Relaxed crystal structures

Ni6SiB2 (Immm), relaxed in r2SCAN:
{"group": "Immm", "cell": {"a": 6.625, "b": 6.731, "c": 7.551}, "sites": [["Ni", "8l", 0, 0.1956, 0.2418], ["Ni", "8m", 0.3112, 0, 0.3289], ["Ni", "8n", 0.2941, 0.1888, 0], ["Si", "2a", 0, 0, 0], ["Si", "2c", 0.5, 0.5, 0], ["B", "4g", 0, 0.3434, 0], ["B", "4j", 0.5, 0, 0.1209]]}

Cu32N (Pm-3m), no spin, relaxed in r2SCAN:
{"group": "Pm-3m", "cell": {"a": 7.214}, "sites": [["N", "1a", 0, 0, 0], ["Cu", "6e", 0.2667, 0, 0], ["Cu", "8g", 0.2534, 0.2534, 0.2534], ["Cu", "12h", 0.2532, 0.5, 0], ["Cu", "6f", 0.2508, 0.5, 0.5]]}

Ni6SiB2 (Immm), relaxed in PBEsol:
{"group": "Immm", "cell": {"a": 6.615, "b": 6.73, "c": 7.526}, "sites": [["Ni", "8l", 0, 0.1964, 0.2421], ["Ni", "8m", 0.3103, 0, 0.3282], ["Ni", "8n", 0.2933, 0.1888, 0], ["Si", "2a", 0, 0, 0], ["Si", "2c", 0.5, 0.5, 0], ["B", "4g", 0, 0.3444, 0], ["B", "4j", 0.5, 0, 0.1207]]}
